Relaxed structures: P63/mmc Mg(0001) on Fd-3m NdPt2(110)

10 cells of Mg(0001) on 2 of NdPt2(110), with [1-100] along [1-10]; the film is strained by +0.6% and −1.5% in the plane and +0.3% along its normal. The learned potential PET-MAD placed the film on the substrate, for up to three pairs of terminations. DFT then relaxed up to 6 Å on each side of the interface, with the rest of the substrate held and the rest of the film rigid, and the same atoms of each slab alone.

The interface (Mg50Nd20Pt40), relaxed in r2SCAN+rVV10:
110
Lattice="5.473 0 0 0 15.4799 0 0 0 38.4" pbc="T T F"
Nd 2.733 3.662 6.769
Nd 0.001 6.028 6.758
Nd 2.733 11.401 6.769
Nd 0.001 13.768 6.758
Pt 1.371 0.969 7.302
Pt 4.11 0.965 7.303
Pt 1.371 8.709 7.302
Pt 4.11 8.705 7.303
Pt 0.001 3.201 7.955
Pt 2.739 6.476 7.954
Pt 0.001 10.941 7.955
Pt 2.739 14.216 7.954
Pt 1.377 4.833 9.631
Pt 4.112 4.844 9.63
Pt 1.377 12.573 9.631
Pt 4.112 12.584 9.63
Nd 2.742 2.005 9.768
Nd 0.007 7.665 9.77
Nd 2.742 9.745 9.768
Nd 0.007 15.405 9.77
Pt 0.002 2.922 11.056
Pt 2.739 6.751 11.061
Pt 0.002 10.662 11.056
Pt 2.739 14.49 11.061
Pt 1.368 0.968 12.46
Pt 4.105 0.968 12.46
Nd 2.736 3.87 12.46
Nd 0 5.805 12.46
Pt 1.368 8.707 12.46
Pt 4.105 8.707 12.46
Nd 2.736 11.61 12.46
Nd 0 13.545 12.46
Pt 0 2.903 13.828
Pt 2.736 6.772 13.828
Pt 0 10.642 13.828
Pt 2.736 14.512 13.828
Nd 2.751 1.951 15.214
Pt 1.383 4.823 15.175
Pt 4.12 4.85 15.187
Nd 0.004 7.715 15.219
Nd 2.723 9.697 15.216
Pt 1.357 12.584 15.189
Pt 4.093 12.563 15.177
Nd 5.469 15.446 15.22
Pt 0.002 2.928 16.519
Pt 2.718 6.73 16.54
Pt 5.468 10.673 16.532
Pt 2.753 14.462 16.548
Pt 1.401 0.977 17.798
Pt 4.074 8.708 17.806
Pt 4.138 0.964 17.902
Pt 1.339 8.704 17.909
Nd 2.835 3.773 18.084
Nd 0.049 5.926 18.112
Nd 2.641 11.509 18.092
Nd 5.423 13.665 18.121
Pt 0.133 3.002 19.207
Pt 2.763 6.688 19.245
Pt 5.341 10.73 19.223
Pt 2.7 14.456 19.249
Mg 1.527 1.143 20.543
Mg 3.974 8.854 20.547
Mg 1.395 4.426 21.033
Mg 4.085 12.172 21.043
Mg 1.266 7.498 21.166
Mg 1.387 13.502 21.24
Mg 4.246 15.221 21.162
Mg 4.202 2.735 21.314
Mg 4.091 5.776 21.252
Mg 1.352 10.488 21.294
Mg 2.324 2.76 23.711
Mg 5.114 1.195 23.799
Mg 5.075 4.326 23.836
Mg 2.309 5.846 23.819
Mg 5.053 7.427 23.757
Mg 2.344 8.93 23.76
Mg 5.036 10.48 23.776
Mg 2.342 12.045 23.81
Mg 5.074 13.58 23.78
Mg 2.356 15.177 23.756
Mg 1.396 1.21 26.368
Mg 4.133 2.758 26.368
Mg 1.396 4.306 26.368
Mg 4.133 5.854 26.368
Mg 1.396 7.402 26.368
Mg 4.133 8.95 26.368
Mg 1.396 10.498 26.368
Mg 4.133 12.046 26.368
Mg 1.396 13.594 26.368
Mg 4.133 15.142 26.368
Mg 5.071 1.206 28.97
Mg 2.334 2.754 28.97
Mg 5.071 4.302 28.97
Mg 2.334 5.85 28.97
Mg 5.071 7.398 28.97
Mg 2.334 8.946 28.97
Mg 5.071 10.494 28.97
Mg 2.334 12.042 28.97
Mg 5.071 13.59 28.97
Mg 2.334 15.138 28.97
Mg 1.397 1.211 31.592
Mg 4.133 2.759 31.592
Mg 1.397 4.307 31.592
Mg 4.133 5.855 31.592
Mg 1.397 7.402 31.592
Mg 4.133 8.95 31.592
Mg 1.397 10.498 31.592
Mg 4.133 12.046 31.592
Mg 1.397 13.595 31.592
Mg 4.133 15.143 31.592

The strained slab of P63/mmc Mg(0001) alone (Mg50), relaxed in r2SCAN+rVV10:
50
Lattice="5.473 0 0 0 15.4799 0 0 0 24" pbc="T T F"
Mg 1.39 1.202 6.778
Mg 4.123 2.749 6.785
Mg 1.389 4.294 6.782
Mg 4.125 5.846 6.785
Mg 1.389 7.391 6.783
Mg 4.127 8.941 6.777
Mg 1.391 10.489 6.784
Mg 4.126 12.035 6.78
Mg 1.391 13.587 6.784
Mg 4.126 15.132 6.78
Mg 5.072 1.198 9.403
Mg 2.337 2.745 9.406
Mg 5.072 4.294 9.406
Mg 2.335 5.841 9.406
Mg 5.072 7.389 9.404
Mg 2.335 8.937 9.404
Mg 5.072 10.486 9.402
Mg 2.334 12.035 9.405
Mg 5.072 13.581 9.404
Mg 2.335 15.13 9.405
Mg 1.39 1.199 12
Mg 4.127 2.747 12
Mg 1.39 4.295 12
Mg 4.127 5.843 12
Mg 1.39 7.391 12
Mg 4.127 8.939 12
Mg 1.39 10.487 12
Mg 4.127 12.035 12
Mg 1.39 13.583 12
Mg 4.127 15.131 12
Mg 5.065 1.195 14.601
Mg 2.328 2.743 14.601
Mg 5.065 4.291 14.601
Mg 2.328 5.839 14.601
Mg 5.065 7.387 14.601
Mg 2.328 8.935 14.601
Mg 5.065 10.483 14.601
Mg 2.328 12.031 14.601
Mg 5.065 13.579 14.601
Mg 2.328 15.127 14.601
Mg 1.391 1.2 17.223
Mg 4.127 2.748 17.223
Mg 1.391 4.296 17.223
Mg 4.127 5.844 17.223
Mg 1.391 7.392 17.223
Mg 4.127 8.94 17.223
Mg 1.391 10.488 17.223
Mg 4.127 12.036 17.223
Mg 1.391 13.584 17.223
Mg 4.127 15.132 17.223

The interface (Mg50Nd20Pt40), relaxed in r2SCAN+rVV10:
110
Lattice="5.473 0 0 0 15.4799 0 0 0 38.4" pbc="T T F"
Pt 2.742 7.135 6.529
Pt 2.742 14.875 6.529
Nd 2.736 2.239 7.172
Nd 2.736 9.979 7.172
Nd 0.002 7.54 7.354
Nd 0.002 15.28 7.354
Pt 1.352 4.78 7.879
Pt 4.122 4.781 7.879
Pt 1.352 12.52 7.879
Pt 4.122 12.521 7.879
Pt 0.003 2.562 8.612
Pt 0.003 10.303 8.612
Pt 2.737 6.74 9.128
Pt 2.737 14.48 9.128
Pt 1.364 0.968 10.354
Pt 4.112 0.967 10.352
Nd 2.737 3.725 10.375
Nd 5.472 5.82 10.448
Pt 1.364 8.708 10.354
Pt 4.112 8.707 10.352
Nd 2.737 11.465 10.375
Nd 5.472 13.56 10.448
Pt 0.001 2.909 11.734
Pt 0.001 10.649 11.734
Pt 2.738 6.81 11.829
Pt 2.738 14.55 11.829
Nd 0 0 13.168
Nd 2.736 1.935 13.168
Pt 1.368 4.838 13.168
Pt 4.105 4.838 13.168
Nd 0 7.74 13.168
Nd 2.736 9.675 13.168
Pt 1.368 12.577 13.168
Pt 4.105 12.577 13.168
Pt 0.003 2.905 14.509
Pt 2.736 6.787 14.511
Pt 0 10.659 14.538
Pt 2.738 14.493 14.534
Pt 1.368 0.96 15.856
Pt 4.104 0.968 15.857
Nd 2.745 3.892 15.874
Nd 0.011 5.773 15.874
Pt 1.369 8.721 15.877
Pt 4.104 8.718 15.87
Nd 2.732 11.619 15.922
Nd 5.467 13.498 15.867
Pt 2.74 6.764 17.205
Pt 0.013 2.851 17.294
Pt 2.742 14.521 17.258
Pt 5.457 10.578 17.367
Nd 2.753 1.934 18.475
Nd 5.464 7.632 18.549
Nd 2.72 9.672 18.546
Nd 0.008 15.363 18.515
Pt 1.418 4.844 18.648
Pt 4.122 4.877 18.654
Pt 1.354 12.603 18.679
Pt 4.077 12.593 18.697
Mg 0.032 3.057 19.993
Pt 2.707 6.923 19.972
Pt 2.732 14.665 20.077
Mg 5.436 10.819 20.155
Mg 2.84 4.231 21.009
Mg 2.688 12.078 20.991
Mg 0.196 5.736 21.051
Mg 5.403 13.662 21.109
Mg 1.362 0.935 21.528
Mg 4.065 0.99 21.519
Mg 4.122 8.38 21.624
Mg 1.415 8.61 21.581
Mg 2.692 14.238 23.225
Mg 5.413 3.393 23.404
Mg 2.679 11.078 23.916
Mg 2.636 5.009 23.981
Mg 5.402 6.54 24.02
Mg 5.398 12.661 23.997
Mg 5.42 0.257 24.13
Mg 2.682 1.909 24.108
Mg 5.407 9.62 24.075
Mg 2.662 8.038 24.238
Mg 1.714 0.311 26.611
Mg 4.45 1.859 26.611
Mg 1.714 3.407 26.611
Mg 4.45 4.955 26.611
Mg 1.714 6.503 26.611
Mg 4.45 8.05 26.611
Mg 1.714 9.598 26.611
Mg 4.45 11.146 26.611
Mg 1.714 12.695 26.611
Mg 4.45 14.243 26.611
Mg 5.388 0.306 29.212
Mg 2.651 1.854 29.212
Mg 5.388 3.402 29.212
Mg 2.651 4.95 29.212
Mg 5.388 6.498 29.212
Mg 2.651 8.046 29.212
Mg 5.388 9.594 29.212
Mg 2.651 11.142 29.212
Mg 5.388 12.69 29.212
Mg 2.651 14.238 29.212
Mg 1.714 0.311 31.834
Mg 4.45 1.859 31.834
Mg 1.714 3.407 31.834
Mg 4.45 4.955 31.834
Mg 1.714 6.503 31.834
Mg 4.45 8.051 31.834
Mg 1.714 9.599 31.834
Mg 4.45 11.147 31.834
Mg 1.714 12.695 31.834
Mg 4.45 14.243 31.834

The interface (Mg50Nd20Pt40), relaxed in r2SCAN+rVV10:
110
Lattice="5.473 0 0 0 15.4799 0 0 0 38.4" pbc="T T F"
Pt 5.47 2.719 6.531
Pt 2.738 6.981 6.544
Pt 5.47 10.459 6.531
Pt 2.738 14.721 6.544
Nd 2.732 2.184 7.001
Nd 5.471 7.509 7.01
Nd 2.732 9.924 7.001
Nd 5.471 15.249 7.01
Pt 1.368 4.843 7.824
Pt 4.102 4.841 7.825
Pt 1.368 12.583 7.824
Pt 4.102 12.581 7.825
Pt 0.003 2.869 9.148
Pt 0.003 10.609 9.148
Pt 2.736 6.8 9.159
Pt 2.736 14.54 9.159
Nd 2.734 3.774 10.396
Nd 5.468 5.9 10.396
Nd 2.734 11.514 10.396
Nd 5.468 13.64 10.396
Pt 1.369 0.968 10.495
Pt 4.108 0.967 10.494
Pt 1.369 8.708 10.495
Pt 4.108 8.707 10.494
Pt 0 2.903 11.865
Pt 2.736 6.772 11.865
Pt 0 10.642 11.865
Pt 2.736 14.512 11.865
Nd 0 0 13.233
Nd 2.736 1.935 13.233
Pt 1.368 4.838 13.233
Pt 4.105 4.838 13.233
Nd 0 7.74 13.233
Nd 2.736 9.675 13.233
Pt 1.368 12.577 13.233
Pt 4.105 12.577 13.233
Pt 5.47 2.867 14.591
Pt 2.734 6.807 14.589
Pt 5.471 10.68 14.616
Pt 2.734 14.475 14.616
Nd 2.729 3.858 15.824
Nd 5.466 5.815 15.822
Pt 1.371 0.925 15.944
Pt 4.094 0.924 15.941
Pt 1.358 8.749 15.939
Pt 4.109 8.747 15.941
Nd 2.737 11.679 15.946
Nd 0 13.475 15.947
Pt 5.463 2.771 17.392
Pt 2.727 6.899 17.386
Pt 5.472 10.613 17.453
Pt 2.735 14.537 17.454
Pt 1.354 4.836 18.401
Pt 4.09 4.838 18.401
Nd 2.732 9.755 18.505
Nd 5.468 15.395 18.51
Nd 2.733 2.124 18.562
Nd 5.469 7.543 18.564
Pt 1.369 12.575 18.936
Pt 4.106 12.57 18.937
Mg 5.472 10.504 20.343
Mg 2.735 14.633 20.342
Mg 5.436 3.852 20.49
Mg 2.699 5.761 20.519
Mg 2.749 11.787 21.197
Mg 0.013 13.346 21.198
Mg 5.33 0.966 21.578
Mg 2.597 8.672 21.565
Mg 2.599 2.412 21.701
Mg 5.34 7.209 21.699
Mg 3.777 4.099 23.891
Mg 1.04 5.534 23.898
Mg 3.741 10.251 23.944
Mg 0.975 11.761 23.886
Mg 3.713 13.353 23.89
Mg 1.006 14.862 23.947
Mg 3.687 0.932 24.143
Mg 0.918 2.495 24.119
Mg 3.654 7.139 24.113
Mg 0.951 8.702 24.138
Mg 0.023 0.947 26.617
Mg 2.759 2.495 26.617
Mg 0.023 4.043 26.617
Mg 2.759 5.591 26.617
Mg 0.023 7.139 26.617
Mg 2.759 8.687 26.617
Mg 0.023 10.235 26.617
Mg 2.759 11.783 26.617
Mg 0.023 13.331 26.617
Mg 2.759 14.879 26.617
Mg 3.697 0.943 29.218
Mg 0.961 2.491 29.218
Mg 3.697 4.039 29.218
Mg 0.961 5.587 29.218
Mg 3.697 7.135 29.218
Mg 0.961 8.683 29.218
Mg 3.697 10.231 29.218
Mg 0.961 11.779 29.218
Mg 3.697 13.327 29.218
Mg 0.961 14.874 29.218
Mg 0.023 0.947 31.84
Mg 2.76 2.495 31.84
Mg 0.023 4.043 31.84
Mg 2.76 5.591 31.84
Mg 0.023 7.139 31.84
Mg 2.76 8.687 31.84
Mg 0.023 10.235 31.84
Mg 2.76 11.783 31.84
Mg 0.023 13.331 31.84
Mg 2.76 14.879 31.84
